Relaxed structures: GaAs0.6875Sb0.3125/AlAs0.9375Sb0.0625 on AlAs0.75Sb0.25(001)

Each layer is strained to the substrate's lattice, and an alloy is one quasirandom cell.

A superlattice of the two layers (Al24As41Ga24Sb7), relaxed in r2SCAN:
96
Lattice="8.1883 0 0 0 8.1883 0 0 0 34.2137" pbc="T T T"
Ga 0.078 8.174 0.729
Ga 4.011 8.185 0.701
Ga 0.004 4.107 0.826
Ga 4.089 4.098 0.803
As 2.054 4.103 2.222
As 6.133 4.102 2.231
As 2.054 8.18 2.174
Sb 6.13 8.178 2.216
Ga 2.049 2.028 3.588
Ga 2.06 6.16 3.613
Ga 6.137 2.13 3.696
Ga 6.128 6.055 3.723
As 0.032 2.046 5.029
As 4.06 2.047 5.04
As 0.033 6.144 5.041
As 4.061 6.141 5.093
Ga 0.099 4.092 6.399
Ga 3.992 4.068 6.443
Ga 0.008 0.004 6.456
Ga 4.088 0.028 6.493
As 2.029 0.02 7.893
As 6.163 0.032 7.892
As 2.025 4.07 7.888
Sb 6.16 4.079 7.909
Ga 2.044 6.126 9.239
Ga 1.972 2.058 9.336
Ga 6.142 6.253 9.349
Ga 6.244 1.954 9.443
As 0.048 2.046 10.894
Sb 4.071 2.04 10.9
Sb 0.037 6.146 10.886
Sb 4.056 6.141 10.894
Ga 0.119 0.093 12.376
Ga 0.005 4.009 12.422
Ga 4.099 4.087 12.513
Ga 3.962 8.187 12.476
As 2.015 0.02 13.933
Sb 6.16 0.013 13.868
As 2.03 4.073 13.878
As 6.165 4.067 13.886
Ga 2.043 2.064 15.33
Ga 2.021 6.122 15.291
Ga 6.168 6.051 15.345
Ga 6.143 2.124 15.389
As 4.081 6.119 16.697
As 0.013 2.067 16.764
As 4.079 2.068 16.752
As 0.014 6.116 16.752
Al 4.075 4.108 18.135
Al 0 8.183 18.119
Al 4.093 8.173 18.094
Al 0.018 4.095 18.163
As 6.131 4.102 19.519
As 2.056 8.178 19.507
As 6.132 8.179 19.504
As 2.056 4.102 19.553
Al 2.062 2.037 20.908
Al 6.126 2.044 20.896
Al 2.05 6.15 20.934
Al 6.137 6.143 20.922
As 4.096 2.043 22.322
As 8.185 2.043 22.264
As 4.096 6.145 22.332
As 8.185 6.145 22.32
Al 4.095 0.002 23.727
Al 8.186 0.027 23.684
Al 4.094 4.092 23.722
Al 8.187 4.067 23.68
As 2.025 0.023 25.098
As 6.162 0.023 25.098
As 2.025 4.071 25.098
As 6.162 4.071 25.098
Al 6.242 6.144 26.449
Al 2.038 2.046 26.539
Al 6.148 2.044 26.536
Al 1.946 6.142 26.453
As 4.096 2.042 27.942
As 8.184 2.043 27.947
Sb 4.096 6.146 27.946
As 8.185 6.146 27.952
Al 8.179 4.086 29.346
Al 8.187 0.008 29.366
Al 4.102 3.994 29.432
Al 4.093 0.1 29.453
As 2.023 0.021 30.81
As 6.163 0.021 30.813
As 2.023 4.073 30.76
As 6.163 4.073 30.799
Al 2.02 2.074 32.195
Al 6.165 2.052 32.224
Al 2.043 6.115 32.154
Al 6.143 6.136 32.184
As 0.014 2.071 33.62
As 4.078 2.072 33.567
As 0.014 6.117 33.566
As 4.078 6.116 33.555
